Relaxed crystal structures

NaMgCd6 (P-6m2), relaxed in r2SCAN:
{"group": "P-6m2", "cell": {"a": 6.315, "c": 4.989}, "sites": [["Na", "1a", 0, 0, 0], ["Mg", "1d", "1/3", "2/3", 0.5], ["Cd", "3j", 0.5011, 0.4989, 0], ["Cd", "3k", 0.8329, 0.1671, 0.5]]}

NaMgSi3N5 (P21), relaxed in r2SCAN:
{"group": "P2_1", "cell": {"a": 5.165, "b": 5.062, "c": 8.51, "beta": 108.48}, "sites": [["Na", "2a", 0.9193, 0.98, 0.7081], ["Mg", "2a", 0.5305, -0.0187, 0.9002], ["Si", "2a", 0.1301, -0.013, 0.1039], ["Si", "2a", 0.7173, 0, 0.3047], ["Si", "2a", 0.3342, -0.0135, 0.4946], ["N", "2a", 0.94, 0.4445, 0.6958], ["N", "2a", 0.5322, 0.3964, 0.874], ["N", "2a", 0.0929, 0.3097, 0.0473], ["N", "2a", 0.6899, 0.3336, 0.3336], ["N", "2a", 0.3792, 0.3325, 0.5394]]}

NaMgHf3N5 (Cm), relaxed in r2SCAN:
{"group": "Cm", "cell": {"a": 10.743, "b": 3.214, "c": 7.916, "beta": 120.94}, "sites": [["Na", "2a", 0, 0, 0], ["Mg", "2a", 0.5943, 0, 0.3785], ["Hf", "2a", 0.2033, 0, 0.7943], ["Hf", "2a", 0.3959, 0, 0.5935], ["Hf", "2a", 0.7953, 0, 0.1915], ["N", "2a", 0.211, 0, 0.3028], ["N", "2a", 0.3782, 0, 0.0976], ["N", "2a", 0.6119, 0, 0.8732], ["N", "2a", 0.7943, 0, 0.6798], ["N", "2a", -0.0097, 0, 0.4974]]}

NaMgHf3N5 (Cm), relaxed in r2SCAN:
{"group": "Cm", "cell": {"a": 10.176, "b": 4.442, "c": 7.377, "beta": 135.78}, "sites": [["Na", "2a", 0, 0, 0], ["Mg", "2a", 0.3998, 0, 0.6084], ["Hf", "2a", 0.7896, 0, 0.197], ["Hf", "2a", 0.6091, 0, 0.4036], ["Hf", "2a", 0.2033, 0, 0.8087], ["N", "2a", 0.89, 0, 0.5714], ["N", "2a", 0.6871, 0, 0.8044], ["N", "2a", 0.5105, 0, 0.0332], ["N", "2a", 0.314, 0, 0.1941], ["N", "2a", 0.1097, 0, 0.4396]]}

NaMgIr4 (F-43m), relaxed in r2SCAN:
{"group": "F-43m", "cell": {"a": 7.353}, "sites": [["Na", "4a", 0, 0, 0], ["Mg", "4c", 0.25, 0.25, 0.25], ["Ir", "16e", 0.6249, 0.6249, 0.6249]]}

NaLaMgWO6 (P21), relaxed in r2SCAN:
{"group": "P2_1", "cell": {"a": 5.512, "b": 5.522, "c": 7.896, "beta": 90.26}, "sites": [["La", "2a", 0.7475, 0.035, 0.0006], ["Na", "2a", 0.7585, 0.994, 0.4995], ["Mg", "2a", 0.7478, 0.5128, 0.7443], ["W", "2a", 0.2478, 0.0107, 0.7313], ["O", "2a", 0.8204, 0.5003, 0.0065], ["O", "2a", 0.6744, 0.5254, 0.4911], ["O", "2a", 0.4678, 0.2714, 0.7967], ["O", "2a", 0.0457, 0.7363, 0.7215], ["O", "2a", 0.5134, 0.7927, 0.7967], ["O", "2a", 0.9821, 0.2208, 0.7236]]}

NaLaMgWO6 (Pc), relaxed in r2SCAN:
{"group": "Pn", "cell": {"a": 5.505, "b": 5.56, "c": 7.814, "beta": 90.07}, "sites": [["La", "2a", 0.993, 0.7852, 0.25], ["Na", "2a", 0.0046, 0.7233, 0.7501], ["Mg", "2a", -0.0016, 0.2528, 0.0017], ["W", "2a", 0.4994, 0.7431, 0.0009], ["O", "2a", 0.0682, 0.2366, 0.2626], ["O", "2a", 0.9251, 0.2665, 0.7428], ["O", "2a", 0.7074, 0.0184, 0.0407], ["O", "2a", 0.2982, 0.4683, 0.9645], ["O", "2a", 0.7753, 0.5423, 0.041], ["O", "2a", 0.227, 0.955, 0.9682]]}

NaLaMgWO6 (F-43m), relaxed in r2SCAN:
{"group": "F-43m", "cell": {"a": 7.827}, "sites": [["W", "4a", 0, 0, 0], ["Mg", "4b", 0.5, 0.5, 0.5], ["Na", "4c", 0.25, 0.25, 0.25], ["La", "4d", 0.75, 0.75, 0.75], ["O", "24f", 0.2433, 0, 0]]}

Na3Mg3Hf7TaN14 (R3), relaxed in r2SCAN:
{"group": "R3", "cell": {"a": 8.424, "c": 15.685}, "sites": [["Hf", "3a", 0, 0, 0], ["Ta", "3a", 0, 0, 0.4948], ["Na", "9b", 0.2891, 0.8563, 0.0054], ["Hf", "9b", 0.7154, 0.1415, 0.0085], ["Mg", "9b", 0.2889, 0.8596, 0.5067], ["Hf", "9b", 0.7162, 0.1421, 0.5102], ["N", "3a", 0, 0, 0.2394], ["N", "3a", 0, 0, 0.7491], ["N", "9b", 0.2814, 0.8376, 0.2538], ["N", "9b", 0.6947, 0.1321, 0.2574], ["N", "9b", 0.2689, 0.8382, 0.7577], ["N", "9b", 0.7114, 0.1425, 0.7662]]}

Na3Mg3Hf7TaN14 (R3), relaxed in PBEsol:
{"group": "R3", "cell": {"a": 8.393, "c": 15.626}, "sites": [["Hf", "3a", 0, 0, 0], ["Ta", "3a", 0, 0, 0.4956], ["Na", "9b", 0.2893, 0.8565, 0.0049], ["Hf", "9b", 0.7142, 0.1401, 0.0085], ["Mg", "9b", 0.2897, 0.8601, 0.5064], ["Hf", "9b", 0.7166, 0.1422, 0.5096], ["N", "3a", 0, 0, 0.239], ["N", "3a", 0, 0, 0.7488], ["N", "9b", 0.2816, 0.8373, 0.253], ["N", "9b", 0.695, 0.1318, 0.257], ["N", "9b", 0.2697, 0.8384, 0.7571], ["N", "9b", 0.7114, 0.1417, 0.7653]]}

Na3Mg3Zr7NbN14 (R3), relaxed in PBEsol:
{"group": "R3", "cell": {"a": 8.457, "c": 15.741}, "sites": [["Zr", "3a", 0, 0, 0], ["Nb", "3a", 0, 0, 0.494], ["Na", "9b", 0.2884, 0.8554, 0.0049], ["Zr", "9b", 0.7164, 0.1431, 0.0071], ["Mg", "9b", 0.2891, 0.8598, 0.5061], ["Zr", "9b", 0.7174, 0.1426, 0.5092], ["N", "3a", 0, 0, 0.2386], ["N", "3a", 0, 0, 0.749], ["N", "9b", 0.2816, 0.8383, 0.2538], ["N", "9b", 0.6938, 0.1312, 0.2567], ["N", "9b", 0.2697, 0.8383, 0.7571], ["N", "9b", 0.7115, 0.1442, 0.7664]]}

Na3Mg3Hf6Ta2N14 (R3), relaxed in PBEsol:
{"group": "R3", "cell": {"a": 8.356, "c": 15.534}, "sites": [["Ta", "3a", 0, 0, 0], ["Ta", "3a", 0, 0, 0.4993], ["Na", "9b", 0.2895, 0.8557, 0.0066], ["Hf", "9b", 0.714, 0.1395, 0.011], ["Mg", "9b", 0.2898, 0.8589, 0.5081], ["Hf", "9b", 0.7203, 0.1458, 0.5101], ["N", "3a", 0, 0, 0.2414], ["N", "3a", 0, 0, 0.752], ["N", "9b", 0.2826, 0.8389, 0.2545], ["N", "9b", 0.698, 0.1413, 0.2601], ["N", "9b", 0.2754, 0.8385, 0.7572], ["N", "9b", 0.7133, 0.1401, 0.7663]]}

NaYMgWO6 (P21), relaxed in r2SCAN:
{"group": "P2_1", "cell": {"a": 5.334, "b": 5.499, "c": 7.783, "beta": 90.31}, "sites": [["Y", "2a", 0.7364, 0.07, -0.0007], ["Na", "2a", 0.753, 0.973, 0.4987], ["Mg", "2a", 0.7501, 0.5146, 0.7473], ["W", "2a", 0.2393, 0.0078, 0.7364], ["O", "2a", 0.8532, 0.4741, 0.0045], ["O", "2a", 0.6728, 0.5369, 0.4883], ["O", "2a", 0.4418, 0.2861, 0.8133], ["O", "2a", 0.0751, 0.7079, 0.7172], ["O", "2a", 0.5336, 0.8108, 0.8132], ["O", "2a", 0.9472, 0.1885, 0.722]]}

NaMgTiTaO6 (P21), relaxed in PBEsol:
{"group": "P2_1", "cell": {"a": 5.207, "b": 5.377, "c": 7.6, "beta": 89.95}, "sites": [["Mg", "2a", 0.7492, 0.07, -0.0016], ["Na", "2a", 0.7612, 0.9757, 0.5], ["Ti", "2a", 0.7583, 0.5194, 0.7529], ["Ta", "2a", 0.252, 0.021, 0.7477], ["O", "2a", 0.866, 0.4665, -0.0009], ["O", "2a", 0.6708, 0.5381, 0.5015], ["O", "2a", 0.4379, 0.326, 0.8185], ["O", "2a", 0.0574, 0.7069, 0.7155], ["O", "2a", 0.5623, 0.823, 0.8168], ["O", "2a", 0.9352, 0.2096, 0.7164]]}

NaMgTiTaO6 (R3), relaxed in PBEsol:
{"group": "R3", "cell": {"a": 5.255, "c": 13.723}, "sites": [["Ta", "3a", 0, 0, 0], ["Ti", "3a", 0, 0, 0.5066], ["Mg", "3a", 0, 0, 0.2911], ["Na", "3a", 0, 0, 0.7692], ["O", "9b", 0.0944, 0.3488, 0.069], ["O", "9b", 0.6675, 0.9586, 0.5722]]}

NaMgScWO6 (P21), relaxed in r2SCAN:
{"group": "P2_1", "cell": {"a": 5.158, "b": 5.416, "c": 7.724, "beta": 90.34}, "sites": [["Sc", "2a", 0.7374, 0.078, -0.0022], ["Na", "2a", 0.7574, 0.9612, 0.4983], ["Mg", "2a", 0.7498, 0.5112, 0.753], ["W", "2a", 0.2372, 0.0035, 0.7412], ["O", "2a", 0.8834, 0.4493, 0.0036], ["O", "2a", 0.672, 0.5373, 0.4857], ["O", "2a", 0.4303, 0.2918, 0.828], ["O", "2a", 0.0877, 0.6928, 0.7171], ["O", "2a", 0.5443, 0.8178, 0.8288], ["O", "2a", 0.9305, 0.1754, 0.7242]]}

NaMgScTeO6 (P21), relaxed in r2SCAN:
{"group": "P2_1", "cell": {"a": 5.219, "b": 5.432, "c": 7.698, "beta": 89.82}, "sites": [["Sc", "2a", 0.7389, 0.078, -0.0024], ["Na", "2a", 0.7532, 0.9684, 0.4999], ["Mg", "2a", 0.7534, 0.5098, 0.7394], ["Te", "2a", 0.2392, 0.0032, 0.7515], ["O", "2a", 0.8714, 0.456, 0.0031], ["O", "2a", 0.6722, 0.5451, 0.4818], ["O", "2a", 0.433, 0.2901, 0.8295], ["O", "2a", 0.0922, 0.6855, 0.7257], ["O", "2a", 0.5397, 0.8148, 0.8278], ["O", "2a", 0.9214, 0.1683, 0.7326]]}

NaMgScWO6 (R3), relaxed in r2SCAN:
{"group": "R3", "cell": {"a": 5.346, "c": 13.723}, "sites": [["W", "3a", 0, 0, 0], ["Sc", "3a", 0, 0, 0.5005], ["Na", "3a", 0, 0, 0.2661], ["Mg", "3a", 0, 0, 0.7915], ["O", "9b", 0.0229, 0.3132, 0.0706], ["O", "9b", 0.636, 0.9062, 0.5723]]}

NaMgScWO6 (R3), relaxed in r2SCAN:
{"group": "R3", "cell": {"a": 5.259, "c": 14.185}, "sites": [["W", "3a", 0, 0, 0], ["Sc", "3a", 0, 0, 0.5098], ["Mg", "3a", 0, 0, 0.2968], ["Na", "3a", 0, 0, 0.7795], ["O", "9b", 0.0824, 0.3347, 0.068], ["O", "9b", 0.6409, 0.9563, 0.5795]]}
